Relaxed structures: Fm-3m Li3Sb(111) on R-3c Al2O3(01-12)

4 cells of Li3Sb(111) on 3 of Al2O3(01-12), with [1-10] along [2-1-10]; the film is strained by +2.9% and −4.0% in the plane and +0.2% along its normal. The learned potential PET-MAD placed the film on the substrate, for up to three pairs of terminations. DFT then relaxed up to 6 Å on each side of the interface, with the rest of the substrate held and the rest of the film rigid, and the same atoms of each slab alone.

The interface (60 Al, 72 Li, 90 O and 24 Sb atoms), relaxed in r2SCAN+rVV10:
246
Lattice="4.7491 0 0 0 15.3436 0 0 0 53.76" pbc="T T F"
O 3.141 1.017 7.438
O 3.983 3.575 7.44
O 3.141 6.132 7.438
O 3.983 8.689 7.44
O 3.141 11.246 7.438
O 3.983 13.803 7.44
Al 4.614 0.123 7.847
Al 2.51 2.68 7.847
Al 4.614 5.237 7.847
Al 2.51 7.795 7.847
Al 4.614 10.352 7.847
Al 2.51 12.909 7.847
O 0.93 1.597 8.353
O 1.445 4.154 8.353
O 0.93 6.712 8.353
O 1.445 9.268 8.353
O 0.93 11.826 8.353
O 1.445 14.383 8.353
Al 2.357 0.474 9.128
Al 0.019 3.032 9.129
Al 2.357 5.589 9.128
Al 0.019 8.146 9.129
Al 2.357 10.703 9.128
Al 0.019 13.261 9.129
O 3.11 2.291 9.577
O 4.014 4.849 9.578
O 3.11 7.406 9.577
O 4.014 9.964 9.578
O 3.11 12.521 9.577
O 4.014 15.078 9.578
O 1.638 0.562 10.854
O 0.736 3.118 10.854
O 1.638 5.676 10.854
O 0.736 8.232 10.854
O 1.638 10.791 10.854
O 0.736 13.347 10.854
Al 2.376 2.348 11.24
Al 4.748 4.905 11.241
Al 2.376 7.463 11.24
Al 4.748 10.02 11.241
Al 2.376 12.577 11.24
Al 4.748 15.134 11.241
O 3.829 1.233 11.948
O 3.295 3.791 11.948
O 3.829 6.348 11.948
O 3.295 8.905 11.948
O 3.829 11.462 11.948
O 3.295 14.02 11.948
Al 2.375 0.119 12.656
Al 0 2.676 12.656
Al 2.375 5.233 12.656
Al 0 7.79 12.656
Al 2.375 10.348 12.656
Al 0 12.905 12.656
O 1.647 1.909 13.011
O 0.727 4.466 13.011
O 1.647 7.023 13.011
O 0.727 9.58 13.011
O 1.647 12.138 13.011
O 0.727 14.695 13.011
O 3.102 0.206 14.356
O 4.022 2.763 14.356
O 3.102 5.32 14.356
O 4.022 7.878 14.356
O 3.102 10.435 14.356
O 4.022 12.992 14.356
Al 2.375 1.996 14.711
Al 0 4.553 14.711
Al 2.375 7.11 14.711
Al 0 9.668 14.711
Al 2.375 12.225 14.711
Al 0 14.782 14.711
O 0.92 0.881 15.419
O 1.454 3.438 15.419
O 0.92 5.996 15.419
O 1.454 8.553 15.419
O 0.92 11.11 15.419
O 1.454 13.667 15.419
Al 0 2.323 16.128
Al 2.375 4.881 16.128
Al 0 7.438 16.128
Al 2.375 9.995 16.128
Al 0 12.552 16.128
Al 2.375 15.11 16.128
O 3.102 1.556 16.483
O 4.022 4.114 16.483
O 3.102 6.671 16.483
O 4.022 9.228 16.483
O 3.102 11.785 16.483
O 4.022 14.343 16.483
O 0.727 2.411 17.828
O 1.647 4.968 17.828
O 0.727 7.525 17.828
O 1.647 10.082 17.828
O 0.727 12.64 17.828
O 1.647 15.197 17.828
Al 2.375 1.643 18.183
Al 0 4.201 18.183
Al 2.375 6.758 18.183
Al 0 9.315 18.183
Al 2.375 11.873 18.183
Al 0 14.43 18.183
O 3.818 0.528 18.889
O 3.291 3.082 18.882
O 3.838 5.645 18.874
O 3.306 8.2 18.889
O 3.833 10.754 18.882
O 3.285 13.316 18.874
Al 4.731 1.962 19.613
Al 2.367 4.525 19.575
Al 0.016 7.086 19.593
Al 2.392 9.634 19.613
Al 0.008 12.197 19.575
Al 2.358 14.758 19.593
O 1.62 1.2 19.988
O 0.726 3.75 19.974
O 1.666 6.328 19.965
O 0.755 8.872 19.988
O 1.649 11.422 19.974
O 0.709 14 19.965
O 3.103 4.598 21.227
O 4.02 12.27 21.227
O 3.985 2.023 21.303
O 4.09 7.149 21.282
O 3.139 9.694 21.303
O 3.034 14.821 21.282
Al 2.322 1.25 21.717
Al 4.721 3.816 21.669
Al 2.443 6.437 21.659
Al 0.052 8.921 21.717
Al 2.402 11.487 21.669
Al 4.68 14.109 21.659
O 0.944 5.252 22.391
O 1.431 12.924 22.391
O 0.848 0.16 22.497
O 1.402 2.712 22.492
O 1.526 7.832 22.497
O 0.972 10.384 22.492
Al 2.405 4.228 22.923
Al 4.719 11.899 22.923
Al 0.033 6.69 23.1
Al 2.342 14.362 23.1
Al 4.582 1.686 23.166
Al 2.542 9.358 23.166
O 3.056 0.73 23.439
O 3.908 3.391 23.359
O 3.169 5.88 23.351
O 4.068 8.401 23.439
O 3.216 11.062 23.359
O 3.955 13.552 23.351
Li 2.861 7.074 24.762
Li 4.262 14.745 24.764
Li 4.146 4.191 25.008
Li 2.974 11.861 25.008
Li 2.1 1.064 25.117
Li 0.274 8.735 25.118
Sb 0.822 6.055 26.09
Sb 1.554 13.727 26.09
Sb 4.326 1.899 26.31
Sb 2.796 9.571 26.31
Li 1.725 3.448 26.89
Li 0.648 11.119 26.889
Li 3.233 7.038 27.287
Li 3.893 14.71 27.288
Li 1.569 0.783 27.956
Li 4.118 4.396 27.998
Li 0.811 8.453 27.96
Li 3.004 12.068 27.997
Li 1.304 5.842 29.033
Li 1.07 13.514 29.034
Li 3.832 1.889 29.065
Li 3.293 9.562 29.064
Sb 1.348 3.221 29.892
Sb 1.027 10.892 29.891
Sb 3.612 7.024 30.004
Sb 3.512 14.695 30.004
Li 1.187 0.598 30.888
Li 3.562 4.433 30.888
Li 1.187 8.269 30.888
Li 3.562 12.105 30.888
Li 3.562 1.876 31.831
Li 1.187 5.712 31.831
Li 3.562 9.548 31.831
Li 1.187 13.384 31.831
Li 1.187 3.155 32.775
Li 3.562 6.991 32.775
Li 1.187 10.826 32.775
Li 3.562 14.662 32.775
Sb 1.187 0.598 33.718
Sb 3.562 4.433 33.718
Sb 1.187 8.269 33.718
Sb 3.562 12.105 33.718
Li 3.562 1.876 34.662
Li 1.187 5.712 34.662
Li 3.562 9.548 34.662
Li 1.187 13.384 34.662
Li 1.187 3.155 35.605
Li 3.562 6.991 35.605
Li 1.187 10.826 35.605
Li 3.562 14.662 35.605
Li 1.187 0.598 36.549
Li 3.562 4.433 36.549
Li 1.187 8.269 36.549
Li 3.562 12.105 36.549
Sb 3.562 1.876 37.492
Sb 1.187 5.712 37.492
Sb 3.562 9.548 37.492
Sb 1.187 13.384 37.492
Li 1.187 3.155 38.436
Li 3.562 6.991 38.436
Li 1.187 10.826 38.436
Li 3.562 14.662 38.436
Li 1.187 0.598 39.38
Li 3.562 4.433 39.38
Li 1.187 8.269 39.38
Li 3.562 12.105 39.38
Li 3.562 1.876 40.323
Li 1.187 5.712 40.323
Li 3.562 9.548 40.323
Li 1.187 13.384 40.323
Sb 1.187 3.155 41.267
Sb 3.562 6.991 41.267
Sb 1.187 10.826 41.267
Sb 3.562 14.662 41.267
Li 1.191 0.587 42.151
Li 1.191 8.259 42.151
Li 3.573 4.349 42.286
Li 3.573 12.021 42.286
Li 1.21 5.751 43.031
Li 1.21 13.423 43.031
Li 3.572 1.646 43.2
Li 3.572 9.318 43.2
Li 1.195 3.025 43.946
Li 1.195 10.697 43.946
Li 3.573 6.695 44.328
Li 3.573 14.367 44.328
Sb 1.196 0.418 44.928
Sb 1.196 8.09 44.928
Sb 3.569 4.095 45.278
Sb 3.569 11.767 45.278
Li 3.572 1.362 45.892
Li 1.188 5.609 45.936
Li 3.572 9.034 45.892
Li 1.188 13.281 45.936
Li 1.197 2.836 46.392
Li 1.197 10.508 46.392

The strained slab of Fm-3m Li3Sb(111) alone (72 Li and 24 Sb atoms), relaxed in r2SCAN+rVV10:
96
Lattice="4.7491 0 0 0 15.3436 0 0 0 34.56" pbc="T T F"
Li 3.572 7.402 6.466
Li 3.57 15.074 6.467
Li 1.195 1.198 6.934
Li 3.567 4.632 6.937
Li 1.197 8.869 6.936
Li 3.569 12.304 6.937
Sb 1.192 6.148 7.586
Sb 1.194 13.82 7.586
Sb 3.57 2.136 7.928
Sb 3.571 9.808 7.928
Li 1.198 3.543 8.53
Li 1.199 11.215 8.528
Li 3.558 7.186 8.937
Li 3.568 14.857 8.937
Li 1.194 0.955 9.594
Li 1.177 8.628 9.598
Li 3.58 4.44 9.858
Li 3.579 12.111 9.859
Li 1.196 5.901 10.573
Li 1.195 13.573 10.574
Li 3.565 1.924 10.721
Li 3.557 9.596 10.721
Sb 1.19 3.258 11.549
Sb 1.187 10.93 11.549
Sb 3.567 7.031 11.641
Sb 3.565 14.703 11.641
Li 1.188 0.603 12.538
Li 3.562 4.439 12.538
Li 1.188 8.275 12.538
Li 3.562 12.111 12.538
Li 3.562 1.882 13.482
Li 1.188 5.718 13.482
Li 3.562 9.554 13.482
Li 1.188 13.39 13.482
Li 1.188 3.16 14.425
Li 3.562 6.996 14.425
Li 1.188 10.832 14.425
Li 3.562 14.668 14.425
Sb 1.188 0.603 15.369
Sb 3.562 4.439 15.369
Sb 1.188 8.275 15.369
Sb 3.562 12.111 15.369
Li 3.562 1.882 16.312
Li 1.188 5.718 16.312
Li 3.562 9.554 16.312
Li 1.188 13.39 16.312
Li 1.188 3.16 17.256
Li 3.562 6.996 17.256
Li 1.188 10.832 17.256
Li 3.562 14.668 17.256
Li 1.188 0.603 18.199
Li 3.562 4.439 18.199
Li 1.188 8.275 18.199
Li 3.562 12.111 18.199
Sb 3.562 1.882 19.143
Sb 1.188 5.718 19.143
Sb 3.562 9.554 19.143
Sb 1.188 13.39 19.143
Li 1.188 3.16 20.086
Li 3.562 6.996 20.086
Li 1.188 10.832 20.086
Li 3.562 14.668 20.086
Li 1.188 0.603 21.03
Li 3.562 4.439 21.03
Li 1.188 8.275 21.03
Li 3.562 12.111 21.03
Li 3.562 1.882 21.973
Li 1.188 5.718 21.973
Li 3.562 9.554 21.973
Li 1.188 13.39 21.973
Sb 1.188 3.16 22.917
Sb 3.562 6.996 22.917
Sb 1.188 10.832 22.917
Sb 3.562 14.668 22.917
Li 1.191 0.593 23.802
Li 1.191 8.265 23.802
Li 3.573 4.355 23.936
Li 3.573 12.026 23.936
Li 1.21 5.757 24.681
Li 1.21 13.429 24.681
Li 3.572 1.652 24.851
Li 3.572 9.324 24.851
Li 1.195 3.031 25.597
Li 1.195 10.703 25.597
Li 3.574 6.701 25.979
Li 3.574 14.373 25.979
Sb 1.196 0.424 26.578
Sb 1.196 8.096 26.578
Sb 3.569 4.101 26.929
Sb 3.569 11.773 26.929
Li 3.572 1.368 27.543
Li 3.572 9.04 27.543
Li 1.188 5.615 27.586
Li 1.188 13.287 27.586
Li 1.198 2.842 28.042
Li 1.198 10.514 28.042
